Relaxed structures: Fm-3m CaO(100) on Fm-3m LaN(100)

5 cells of CaO(100) on 4 of LaN(100), with [031] along [011]; the film is strained by −1.3% and −1.3% in the plane and +0.9% along its normal. The learned potential PET-MAD placed the film on the substrate, for up to three pairs of terminations. DFT then relaxed up to 6 Å on each side of the interface, with the rest of the substrate held and the rest of the film rigid, and the same atoms of each slab alone.

The interface (40 Ca, 36 La, 36 N and 40 O atoms), relaxed in r2SCAN+rVV10:
152
Lattice="7.4812 0 0 0 7.4812 0 0 0 53.76" pbc="T T F"
La 0.002 0.002 6.589
La 3.743 0.002 6.589
La 0.002 3.743 6.589
La 3.743 3.743 6.589
N 1.864 1.858 6.682
N 5.604 1.858 6.682
N 1.864 5.598 6.682
N 5.604 5.598 6.682
N 3.737 0.003 9.034
N 7.477 0.003 9.034
N 3.737 3.743 9.034
N 7.477 3.743 9.034
La 1.873 1.871 9.115
La 5.614 1.871 9.115
La 1.873 5.611 9.115
La 5.614 5.611 9.115
La 0 0 11.71
La 3.741 0 11.71
N 1.87 1.87 11.71
N 5.611 1.87 11.71
La 0 3.741 11.71
La 3.741 3.741 11.71
N 1.87 5.611 11.71
N 5.611 5.611 11.71
N 0 0 14.355
N 3.741 0 14.355
La 1.87 1.87 14.355
La 5.611 1.87 14.355
N 0 3.741 14.355
N 3.741 3.741 14.355
La 1.87 5.611 14.355
La 5.611 5.611 14.355
La 0 0 17
La 3.741 0 17
N 1.87 1.87 17
N 5.611 1.87 17
La 0 3.741 17
La 3.741 3.741 17
N 1.87 5.611 17
N 5.611 5.611 17
N 0 0 19.645
N 3.741 0 19.645
La 1.87 1.87 19.645
La 5.611 1.87 19.645
N 0 3.741 19.645
N 3.741 3.741 19.645
La 1.87 5.611 19.645
La 5.611 5.611 19.645
La 0 0 22.29
La 3.741 0 22.29
N 1.87 1.87 22.29
N 5.611 1.87 22.29
La 0 3.741 22.29
La 3.741 3.741 22.29
N 1.87 5.611 22.29
N 5.611 5.611 22.29
N 3.777 0.042 24.947
La 1.845 1.835 24.943
La 5.578 1.846 24.928
La 1.891 5.613 24.919
N 3.652 3.754 24.995
La 5.625 5.613 24.969
N 0.059 7.447 24.956
N 7.438 3.696 25.087
N 5.389 2.165 27.371
N 2.111 5.824 27.398
N 5.754 5.895 27.361
La 3.905 0.069 27.535
N 1.741 1.935 27.457
La 7.285 3.56 27.494
La 3.512 3.757 27.484
La 0.231 7.302 27.562
Ca 1.608 1.56 30.245
O 3.824 0.665 30.323
Ca 4.667 2.921 30.44
O 2.372 3.729 30.426
Ca 3.008 5.92 30.384
O 0.757 6.766 30.396
O 6.881 2.276 30.465
Ca 6.022 7.41 30.464
Ca 0.069 4.526 30.558
O 5.289 5.156 30.573
Ca 3.797 0.718 32.791
O 1.593 1.484 32.809
Ca 6.841 2.216 32.81
O 4.579 2.935 32.808
Ca 2.343 3.706 32.801
O 0.093 4.488 32.826
Ca 5.287 5.207 32.839
O 3.042 5.969 32.798
Ca 0.831 6.755 32.804
O 6.05 7.464 32.799
O 3.82 0.728 35.214
Ca 1.575 1.476 35.214
O 6.812 2.224 35.214
Ca 4.568 2.972 35.214
O 2.323 3.72 35.214
Ca 0.079 4.468 35.214
O 5.316 5.217 35.214
Ca 3.072 5.965 35.214
O 0.827 6.713 35.214
Ca 6.064 7.461 35.214
Ca 3.82 0.728 37.631
O 1.575 1.476 37.631
Ca 6.812 2.224 37.631
O 4.568 2.972 37.631
Ca 2.323 3.72 37.631
O 0.079 4.468 37.631
Ca 5.316 5.217 37.631
O 3.072 5.965 37.631
Ca 0.827 6.713 37.631
O 6.064 7.461 37.631
O 3.82 0.728 40.049
Ca 1.575 1.476 40.049
O 6.812 2.224 40.049
Ca 4.568 2.972 40.049
O 2.323 3.72 40.049
Ca 0.079 4.468 40.049
O 5.316 5.217 40.049
Ca 3.072 5.965 40.049
O 0.827 6.713 40.049
Ca 6.064 7.461 40.049
Ca 3.82 0.728 42.467
O 1.575 1.476 42.467
Ca 6.812 2.224 42.467
O 4.568 2.972 42.467
Ca 2.323 3.72 42.467
O 0.079 4.468 42.467
Ca 5.316 5.217 42.467
O 3.072 5.965 42.467
Ca 0.827 6.713 42.467
O 6.064 7.461 42.467
O 3.819 0.728 44.86
Ca 1.576 1.475 44.872
O 6.812 2.224 44.86
Ca 4.569 2.971 44.872
O 2.323 3.72 44.86
Ca 0.08 4.467 44.872
O 5.316 5.217 44.86
Ca 3.072 5.964 44.872
O 0.827 6.713 44.86
Ca 6.065 7.46 44.872
O 1.575 1.474 47.222
O 4.568 2.97 47.222
O 0.079 4.466 47.222
O 3.071 5.962 47.222
O 6.064 7.459 47.222
Ca 3.821 0.725 47.257
Ca 6.814 2.221 47.257
Ca 2.325 3.717 47.257
Ca 5.317 5.214 47.257
Ca 0.829 6.71 47.257

The strained slab of Fm-3m CaO(100) alone (40 Ca and 40 O atoms), relaxed in r2SCAN+rVV10:
80
Lattice="7.4812 0 0 0 7.4812 0 0 0 30.24" pbc="T T F"
Ca 6.047 0 6.714
O 3.803 0.748 6.737
Ca 1.559 1.496 6.714
O 6.795 2.244 6.737
Ca 4.551 2.992 6.714
O 2.306 3.74 6.737
Ca 0.062 4.489 6.714
O 5.299 5.236 6.737
Ca 3.055 5.985 6.714
O 0.81 6.733 6.737
O 6.047 0 9.083
Ca 3.803 0.748 9.093
O 1.558 1.496 9.083
Ca 6.795 2.244 9.092
O 4.551 2.992 9.083
Ca 2.307 3.74 9.093
O 0.062 4.489 9.082
Ca 5.299 5.237 9.092
O 3.054 5.985 9.083
Ca 0.81 6.733 9.092
Ca 6.047 0.001 11.495
O 3.803 0.749 11.495
Ca 1.558 1.497 11.495
O 6.795 2.245 11.495
Ca 4.551 2.993 11.495
O 2.306 3.741 11.495
Ca 0.062 4.489 11.495
O 5.299 5.237 11.495
Ca 3.055 5.986 11.495
O 0.81 6.734 11.495
O 6.047 0.001 13.912
Ca 3.803 0.749 13.912
O 1.558 1.497 13.912
Ca 6.795 2.245 13.912
O 4.551 2.993 13.912
Ca 2.306 3.741 13.912
O 0.062 4.489 13.912
Ca 5.299 5.237 13.912
O 3.055 5.986 13.912
Ca 0.81 6.734 13.912
Ca 6.047 0.001 16.33
O 3.803 0.749 16.33
Ca 1.558 1.497 16.33
O 6.795 2.245 16.33
Ca 4.551 2.993 16.33
O 2.306 3.741 16.33
Ca 0.062 4.489 16.33
O 5.299 5.237 16.33
Ca 3.055 5.986 16.33
O 0.81 6.734 16.33
O 6.047 0.001 18.748
Ca 3.803 0.749 18.748
O 1.558 1.497 18.748
Ca 6.795 2.245 18.748
O 4.551 2.993 18.748
Ca 2.306 3.741 18.748
O 0.062 4.489 18.748
Ca 5.299 5.237 18.748
O 3.055 5.986 18.748
Ca 0.81 6.734 18.748
O 3.802 0.749 21.141
O 6.795 2.245 21.141
O 2.306 3.741 21.141
O 5.299 5.237 21.141
O 0.81 6.734 21.141
Ca 6.048 -0.001 21.152
Ca 1.559 1.496 21.152
Ca 4.552 2.992 21.152
Ca 0.063 4.488 21.152
Ca 3.056 5.984 21.152
Ca 3.804 0.746 23.538
O 1.558 1.494 23.503
Ca 6.797 2.242 23.538
O 4.551 2.991 23.503
Ca 2.308 3.738 23.538
O 0.062 4.487 23.503
Ca 5.301 5.234 23.538
O 3.054 5.983 23.503
Ca 0.812 6.731 23.538
O 6.047 7.479 23.503
